Relaxed structures from a DFT study of the reaction H* + H* → H2(g) (recombinative desorption) with one atom from each of two neighbouring top atoms that aren't dimerised (SiH-H and SiH-H) on H-covered Si(001)-2×1, strained by +1.5% in its plane

They can include metastable forms and reference structures, such as a clean host or a free molecule. Learned potentials proposed many of the starting structures, and made any amorphous part.

A slab (H50Si112), relaxed in r2SCAN+rVV10 with the first 64 atoms held:
162
Lattice="15.6054 0 0 0 15.6054 0 0 0 25" pbc="T T F"
H 1.951 0.807 6
H 5.852 0.807 6
H 9.753 0.807 6
H 13.655 0.807 6
H 1.951 3.094 6
H 5.852 3.094 6
H 9.753 3.094 6
H 13.655 3.094 6
H 1.951 4.708 6
H 5.852 4.708 6
H 9.753 4.708 6
H 13.655 4.708 6
H 1.951 6.996 6
H 5.852 6.996 6
H 9.753 6.996 6
H 13.655 6.996 6
H 1.951 8.61 6
H 5.852 8.61 6
H 9.753 8.61 6
H 13.655 8.61 6
H 1.951 10.897 6
H 5.852 10.897 6
H 9.753 10.897 6
H 13.655 10.897 6
H 1.951 12.511 6
H 5.852 12.511 6
H 9.753 12.511 6
H 13.655 12.511 6
H 1.951 14.798 6
H 5.852 14.798 6
H 9.753 14.798 6
H 13.655 14.798 6
Si 1.951 1.951 6.955
Si 5.852 1.951 6.955
Si 9.753 1.951 6.955
Si 13.655 1.951 6.955
Si 1.951 5.852 6.955
Si 5.852 5.852 6.955
Si 9.753 5.852 6.955
Si 13.655 5.852 6.955
Si 1.951 9.753 6.955
Si 5.852 9.753 6.955
Si 9.753 9.753 6.955
Si 13.655 9.753 6.955
Si 1.951 13.655 6.955
Si 5.852 13.655 6.955
Si 9.753 13.655 6.955
Si 13.655 13.655 6.955
Si 0 1.951 8.3
Si 3.901 1.951 8.3
Si 7.803 1.951 8.3
Si 11.704 1.951 8.3
Si 0 5.852 8.3
Si 3.901 5.852 8.3
Si 7.803 5.852 8.3
Si 11.704 5.852 8.3
Si 0 9.753 8.3
Si 3.901 9.753 8.3
Si 7.803 9.753 8.3
Si 11.704 9.753 8.3
Si 0 13.655 8.3
Si 3.901 13.655 8.3
Si 7.803 13.655 8.3
Si 11.704 13.655 8.3
Si 3.935 0 9.643
Si 7.769 0 9.642
Si 11.738 0 9.642
Si 15.572 0 9.643
Si 3.929 3.897 9.633
Si 15.578 3.897 9.633
Si 3.933 7.803 9.64
Si 7.768 7.803 9.643
Si 11.739 7.803 9.644
Si 15.574 7.803 9.64
Si 3.929 11.708 9.633
Si 15.578 11.709 9.633
Si 7.781 3.906 9.652
Si 11.726 3.906 9.652
Si 7.781 11.7 9.652
Si 11.726 11.7 9.652
Si 1.951 0 10.896
Si 9.754 0 10.896
Si 1.951 3.899 10.893
Si 9.753 3.936 10.944
Si 1.951 7.803 10.895
Si 9.753 7.803 10.899
Si 1.951 11.707 10.893
Si 9.753 11.67 10.945
Si 5.853 0 11.075
Si 13.654 0 11.075
Si 5.844 3.887 11.052
Si 13.663 3.887 11.053
Si 5.848 7.803 11.07
Si 13.659 7.803 11.07
Si 5.843 11.719 11.052
Si 13.663 11.718 11.052
Si 1.95 1.95 12.192
Si 9.753 1.954 12.197
Si 1.95 5.849 12.189
Si 1.951 9.756 12.189
Si 1.951 13.655 12.192
Si 9.754 13.652 12.197
Si 9.753 5.91 12.264
Si 9.753 9.695 12.264
Si 5.835 5.826 12.43
Si 13.672 5.826 12.431
Si 5.835 9.78 12.431
Si 13.672 9.78 12.43
Si 5.851 1.95 12.463
Si 13.655 1.95 12.463
Si 5.851 13.655 12.463
Si 13.655 13.655 12.462
Si 7.922 1.95 13.684
Si 11.584 1.95 13.684
Si 0.119 1.951 13.68
Si 3.782 1.95 13.68
Si 0.118 5.848 13.673
Si 3.783 5.847 13.672
Si 7.867 5.845 13.689
Si 11.64 5.845 13.689
Si 0.118 9.757 13.672
Si 3.783 9.758 13.673
Si 7.866 9.761 13.689
Si 11.64 9.761 13.689
Si 0.12 13.654 13.68
Si 3.782 13.654 13.68
Si 7.922 13.656 13.684
Si 11.585 13.656 13.684
Si 0.743 0 14.877
Si 3.158 0 14.877
Si 8.545 0 14.883
Si 10.961 0 14.883
Si 0.743 3.902 14.877
Si 3.157 3.902 14.876
Si 8.542 3.901 14.882
Si 10.965 3.901 14.882
Si 0.743 7.802 14.863
Si 3.158 7.803 14.862
Si 0.743 11.703 14.875
Si 3.158 11.703 14.876
Si 8.541 11.705 14.883
Si 10.965 11.704 14.882
Si 7.685 7.803 15
Si 11.822 7.803 15
H 6.306 7.802 15.575
H 13.2 7.803 15.576
H 8.633 7.802 16.146
H 10.873 7.803 16.145
H 0.229 0 16.279
H 3.672 0 16.279
H 8.031 0 16.285
H 11.475 0.001 16.285
H 0.227 3.904 16.278
H 3.673 3.904 16.278
H 8.039 3.892 16.289
H 11.468 3.891 16.289
H 0.243 7.802 16.27
H 3.657 7.803 16.269
H 0.228 11.7 16.277
H 3.673 11.701 16.278
H 8.039 11.715 16.289
H 11.468 11.714 16.288
